Relaxed crystal structures

Sr5(PO4)3F (P63/m), relaxed in r2SCAN:
{"group": "P6_3/m", "cell": {"a": 9.726, "c": 7.298}, "sites": [["Sr", "4f", "1/3", "2/3", -0.0003], ["Sr", "6h", 0.0143, 0.2545, 0.25], ["P", "6h", 0.4001, 0.3679, 0.25], ["O", "6h", 0.1494, 0.6689, 0.25], ["O", "6h", 0.5362, 0.1197, 0.25], ["O", "12i", 0.0845, 0.3448, 0.5788], ["F", "2a", 0, 0, 0.25]]}

Sr3WO4F4 (P-43m), relaxed in r2SCAN:
{"group": "P-43m", "cell": {"a": 5.744}, "sites": [["W", "1a", 0, 0, 0], ["Sr", "3c", 0, 0.5, 0.5], ["O", "4e", 0.1804, 0.1804, 0.1804], ["F", "4e", 0.7001, 0.7001, 0.7001]]}

SrBAsO5 (P3121), relaxed in r2SCAN:
{"group": "P3_121", "cell": {"a": 7.049, "c": 6.962}, "sites": [["Sr", "3a", 0.6066, 0, "1/3"], ["As", "3b", 0.5895, 0, "5/6"], ["B", "3a", 0.1012, 0, "1/3"], ["O", "3b", 0.0315, 0, "5/6"], ["O", "6c", 0.3371, 0.1841, 0.3568], ["O", "6c", 0.6, 0.455, 0.6617]]}

Sr3WO4F4 (I-42m), relaxed in r2SCAN:
{"group": "I-42m", "cell": {"a": 5.7, "c": 11.749}, "sites": [["W", "2a", 0, 0, 0], ["Sr", "2b", 0, 0, 0.5], ["Sr", "4d", 0, 0.5, 0.25], ["O", "8i", 0.1825, 0.1825, 0.0872], ["F", "8i", 0.3051, 0.3051, 0.8478]]}
